PbReF6 (R-3m)

PbReF6 was modelled from BaReF6 (R-3m; itself a constructed crystal) by replacing Ba by Pb.

How was it computed?
The geometry is from HSE06 (our DFT code, 420 eV cutoff) under symmetry constraints. Single-point runs followed with PBEsol+SOC (VASP). Values from r2SCAN (our DFT code) follow a separate relaxation.

Computing times, on virtual CPUs of a shared AMD EPYC server
Method | k-points | One run
HSE06 (our DFT code) | 5×5×5 | 62 s on 2 CPUs
r2SCAN (our DFT code) | 5×5×5 | 28 s on 1 CPU
PBEsol+SOC (VASP) | 5×5×5 | not given
TM (VASP) | 5×5×5 | not given
DD-RSH-CAM (our DFT code) | 3×3×3 | 55 s on 1 CPU
HSE06+BSE (VASP) | 6×6×6 | not given
One run is the wall time to compute the 8-atom cell from scratch, at fixed geometry with those k-points, plus any analysis of its bands, orbitals and charges, which differs between methods. One run of DD-RSH-CAM (our DFT code) leaves out the run for its permittivity. The time of a method with +BSE in its name includes its semilocal bands and screening, but not the run whose gap it borrows.

A machine-learned potential finds that this structure, once disturbed, distorts and gains at least 35 meV per atom. Bulk PbReF6 was computed with parallel spins. At its relaxed geometry under PBEsol, the lower of two antiparallel starts ends within 15 meV per magnetic atom, so the true order is left open.

Where are the atoms?
data_PbReF6
_symmetry_space_group_name_H-M 'R-3m'
_symmetry_Int_Tables_number 166
_cell_length_a 7.354
_cell_length_b 7.354
_cell_length_c 7.292
_cell_angle_alpha 90
_cell_angle_beta 90
_cell_angle_gamma 120
loop_
_atom_site_label
_atom_site_fract_x
_atom_site_fract_y
_atom_site_fract_z
F1 0.4295 0.2148 0.0028
Pb1 0 0 0
Re1 0 0 0.5

What is known of its stability?
At 0 K, PBEsol in our DFT code finds it unstable, with imaginary vibration at the zone centre (down to 54i cm⁻¹).

What does the calculation predict?
Band gap (eV): HSE06 gives 3.59, r2SCAN gives 2.27, PBEsol+SOC gives 0.92
Formation energy (eV/atom): HSE06 gives −2.316, r2SCAN gives −2.431
Spin moment per atom (μB): HSE06 gives 0.38, r2SCAN gives 0.38, PBEsol+SOC gives 0.36
Volume per atom (Å³): HSE06 gives 14.23, r2SCAN gives 13.85
Harmonic-mean electron mass (m_e): HSE06 gives 1.052, r2SCAN gives 1.742

The hybrid DD-RSH-CAM in our DFT code disagrees on the band gap, giving 6.11 eV. TASK in the program GPAW has no result, as it didn't converge within the allowed steps. Excitons were added by the Bethe-Salpeter equation (HSE06+BSE, in VASP), on r2SCAN bands moved rigidly to the gap of HSE06. In tests, such excitons' binding energies lay 10 to 90% above those of published calculations. The ions are held still. In a polar crystal their screening weakens the real binding, at times severalfold if it is well under 1 eV. In a magnet the binding energy is rough, and excitons that flip a spin are left out. HSE06's gap is often 1 to 3 eV too narrow in a wide-gap crystal, and about 1 eV in a thin film, which puts the excitons too low by as much, and an index up to 15% too high. In HSE06+BSE, the lowest direct exciton's binding energy is 2.76 eV and the lowest bright exciton's energy is 3.56 eV. The binding energy counts from the smallest direct gap, and that exciton is dark or weak.